Relaxed surfaces of Sr2Ba2O7 (P4/mmm)

Miller indices refer to the conventional cell with roughly a = 3.7 Å, c = 12.7 Å. A slab's termination, or an adsorbate's site, needn't be the most stable one. Unless it was free, the lattice is the bulk crystal's, which may come from another functional.

A (001) slab (2 Ba, 7 O and 2 Sr atoms), relaxed in r2SCAN+rVV10 with the first 5 atoms held:
11
Lattice="3.6946 0 0 0 3.6946 0 0 0 26.8157" pbc="T T F"
O 0 0 11.213
Ba 1.847 1.847 12.03
O 0 0 12.679
Sr 0 0 15.064
O 1.847 1.847 15.064
O 1.847 1.847 7.881
Sr 0 0 8.691
O 1.847 1.847 9.382
O 0 0 17.433
Ba 1.847 1.847 18.068
O 0 0 18.908

A (110) slab (8 Ba, 28 O and 8 Sr atoms), relaxed in r2SCAN+rVV10 with the first 22 atoms held:
44
Lattice="5.2249 0 0 0 12.8426 0 0 0 23.6374" pbc="T T F"
O 0 0 10.512
Sr 2.612 0 10.512
O 2.612 2.385 10.512
Ba 0 3.035 10.512
O 2.612 3.851 10.512
O 0 5.678 10.512
Sr 2.612 6.421 10.512
O 0 7.164 10.512
O 2.612 8.991 10.512
Ba 0 9.808 10.512
O 2.612 10.457 10.512
Sr 0 0 13.125
O 2.612 0 13.125
O 0 2.385 13.125
Ba 2.612 3.035 13.125
O 0 3.851 13.125
O 2.612 5.678 13.125
Sr 0 6.421 13.125
O 2.612 7.164 13.125
O 0 8.991 13.125
Ba 2.612 9.808 13.125
O 0 10.457 13.125
O 0 2.381 7.847
Ba 2.612 3.008 7.844
Ba 2.612 9.834 7.844
O 0 10.462 7.847
O 0 3.853 7.873
O 0 8.99 7.873
Sr 0 0 8.088
O 2.612 0 8.073
O 2.612 5.676 8.104
Sr 0 6.421 8.115
O 2.612 7.167 8.104
Sr 2.612 0 15.549
O 0 5.676 15.533
Sr 2.612 6.421 15.522
O 0 7.167 15.533
O 0 0 15.564
O 2.612 2.381 15.79
Ba 0 3.008 15.794
O 2.612 3.853 15.765
O 2.612 8.99 15.765
Ba 0 9.834 15.794
O 2.612 10.462 15.79

A (111) slab (8 Ba, 28 O and 8 Sr atoms), relaxed in r2SCAN+rVV10 with the first 16 atoms held:
44
Lattice="5.2249 0 0 2.6125 13.1056 0 0 0 25.676" pbc="T T F"
O 5.225 7.769 11.12
Ba 2.612 8.57 11.283
O 5.225 9.206 11.413
O 2.612 11.543 11.888
Sr 5.225 11.543 11.888
O 2.612 0.775 12.364
Ba 5.225 1.411 12.493
O 2.612 2.212 12.656
O 5.225 4.002 13.02
Sr 2.612 4.73 13.168
O 5.225 5.458 13.316
O 2.612 7.249 13.681
Ba 5.225 8.049 13.843
O 2.612 8.685 13.973
Sr 2.612 11.023 14.448
O 5.225 11.023 14.448
O 5.225 5.106 8.086
Sr 2.612 6.009 8.32
O 5.225 6.553 8.486
O 2.612 8.375 8.471
Ba 5.225 9.198 8.689
O 2.612 9.786 8.823
Sr 2.612 12.03 9.525
O 5.225 12.031 9.49
O 5.225 1.246 9.78
Ba 2.612 1.828 9.85
O 5.225 2.642 10.205
O 2.612 4.489 10.303
Sr 5.225 5.117 10.573
O 2.612 5.899 10.796
O 5.225 0.281 15.103
Ba 2.612 0.999 15.239
O 2.612 3.576 15.335
Sr 5.225 4.273 15.543
O 5.225 1.685 15.562
O 2.612 5.013 15.691
O 5.225 6.665 16.268
Ba 2.612 7.474 16.463
O 5.225 8.093 16.586
Sr 5.225 10.441 16.777
O 2.612 10.505 16.856
O 5.225 12.61 17.543
Ba 2.612 13.014 17.769
O 2.612 0.931 17.902

A (112) slab (10 Ba, 35 O and 10 Sr atoms), relaxed in r2SCAN+rVV10 with the first 19 atoms held:
55
Lattice="5.2249 0 0 0 13.8648 0 0 0 28.3821" pbc="T T F"
O 2.612 4.667 12.051
O 0 6.359 12.74
O 2.612 13.121 12.67
Ba 0 13.722 12.915
Ba 2.612 7.116 13.048
O 2.612 0.614 13.223
O 0 7.717 13.292
O 0 2.306 13.911
Sr 2.612 2.994 14.191
Sr 0 9.927 14.191
O 2.612 9.927 14.191
O 0 3.683 14.471
O 0 12.136 15.09
O 2.612 5.375 15.16
Ba 2.612 12.738 15.335
Ba 0 6.131 15.467
O 0 13.494 15.642
O 2.612 6.733 15.712
O 2.612 1.321 16.331
O 0 8.562 7.854
Ba 2.612 9.588 8.163
O 0 9.888 8.489
O 0 4.138 9.298
O 2.612 11.841 9.546
Sr 2.612 5.036 9.618
Sr 0 11.87 9.65
O 0 5.506 9.899
O 2.612 7.427 10.014
O 0 0.263 10.188
Ba 2.612 0.789 10.408
Ba 0 7.991 10.452
O 2.612 8.707 10.732
O 0 1.525 10.913
O 2.612 3.296 11.459
Sr 0 3.857 11.773
Sr 2.612 10.862 11.863
O 0 10.989 11.867
O 0 8.865 16.515
Sr 2.612 8.992 16.519
Sr 0 2.131 16.609
O 2.612 2.693 16.923
O 0 4.464 17.469
O 2.612 11.146 17.65
Ba 0 11.862 17.93
Ba 2.612 5.2 17.974
O 0 5.725 18.194
O 2.612 12.426 18.368
O 0 0.483 18.483
Sr 0 7.984 18.732
Sr 2.612 0.953 18.764
O 2.612 8.013 18.836
O 0 1.851 19.084
O 0 9.966 19.893
Ba 2.612 10.266 20.22
O 0 11.292 20.528

A (111) slab (16 Ba, 56 O and 16 Sr atoms), relaxed in r2SCAN+rVV10 with the first 32 atoms held:
88
Lattice="5.2249 0 0 0 26.2112 0 0 0 26.0401" pbc="T T F"
O 0 2.732 11.228
O 2.612 15.838 11.228
O 2.612 4.523 11.592
O 0 17.628 11.592
Sr 0 5.251 11.74
Sr 2.612 18.356 11.74
O 2.612 5.979 11.888
O 0 19.085 11.888
O 0 7.769 12.252
O 2.612 20.875 12.252
Ba 2.612 8.57 12.415
Ba 0 21.675 12.415
O 0 9.206 12.545
O 2.612 22.312 12.545
Sr 0 11.543 13.02
O 2.612 11.543 13.02
O 0 24.649 13.02
Sr 2.612 24.649 13.02
O 2.612 0.775 13.496
O 0 13.881 13.496
Ba 0 1.411 13.625
Ba 2.612 14.517 13.625
O 2.612 2.212 13.788
O 0 15.317 13.788
O 0 4.002 14.152
O 2.612 17.107 14.152
Sr 2.612 4.73 14.3
Sr 0 17.836 14.3
O 0 5.458 14.448
O 2.612 18.564 14.448
O 2.612 7.249 14.812
O 0 20.354 14.812
Sr 2.612 25.867 8.077
O 0 26.106 8.145
O 2.612 1.953 8.278
O 0 15.104 8.272
Ba 0 2.489 8.415
Ba 2.612 15.891 8.429
O 0 16.551 8.628
O 2.612 3.362 8.669
O 0 5.058 9.234
O 2.612 18.212 9.168
Sr 2.612 5.781 9.384
Sr 0 18.894 9.408
O 0 6.514 9.557
O 2.612 19.623 9.575
O 2.612 8.305 9.655
O 0 21.36 9.666
Ba 0 9.145 9.806
Ba 2.612 22.189 9.827
O 2.612 9.746 9.926
O 0 22.795 9.959
O 2.612 25.01 10.279
Sr 0 25.14 10.414
Sr 2.612 11.989 10.649
O 0 11.95 10.662
O 2.612 14.429 10.763
O 0 1.298 10.912
Ba 0 14.975 10.933
Ba 2.612 2.036 11.035
Ba 0 7.945 15.006
O 2.612 8.683 15.128
Ba 2.612 21.218 15.107
O 0 21.763 15.277
Sr 0 24.203 15.391
O 2.612 24.242 15.378
Sr 2.612 11.052 15.626
O 0 11.182 15.761
O 0 0.235 16.114
O 2.612 13.397 16.082
Ba 2.612 0.836 16.234
Ba 0 14.003 16.213
O 0 1.676 16.386
O 2.612 14.832 16.374
O 2.612 3.467 16.483
O 0 16.569 16.465
Sr 2.612 17.298 16.632
Sr 0 4.2 16.657
O 2.612 4.923 16.806
O 0 17.98 16.872
O 0 6.619 17.371
O 2.612 19.642 17.412
Ba 2.612 7.492 17.625
Ba 0 20.301 17.611
O 0 8.028 17.762
O 2.612 21.089 17.768
O 2.612 10.086 17.895
Sr 0 10.325 17.963

A (001) slab (4 Ba, 14 O and 4 Sr atoms), relaxed in r2SCAN+rVV10 with the first 12 atoms held:
22
Lattice="3.6946 0 0 0 3.6946 0 0 0 39.6583" pbc="T T F"
O 0 0 12.679
Sr 0 0 15.064
O 1.847 1.847 15.064
O 0 0 17.45
Ba 1.847 1.847 18.099
O 0 0 18.916
O 1.847 1.847 20.743
Sr 0 0 21.486
O 1.847 1.847 22.229
O 0 0 24.056
Ba 1.847 1.847 24.872
O 0 0 25.522
O 1.847 1.847 7.873
Sr 0 0 8.685
O 1.847 1.847 9.374
O 0 0 11.215
Ba 1.847 1.847 12.022
Sr 0 0 27.911
O 1.847 1.847 27.925
O 0 0 30.278
Ba 1.847 1.847 30.915
O 0 0 31.754
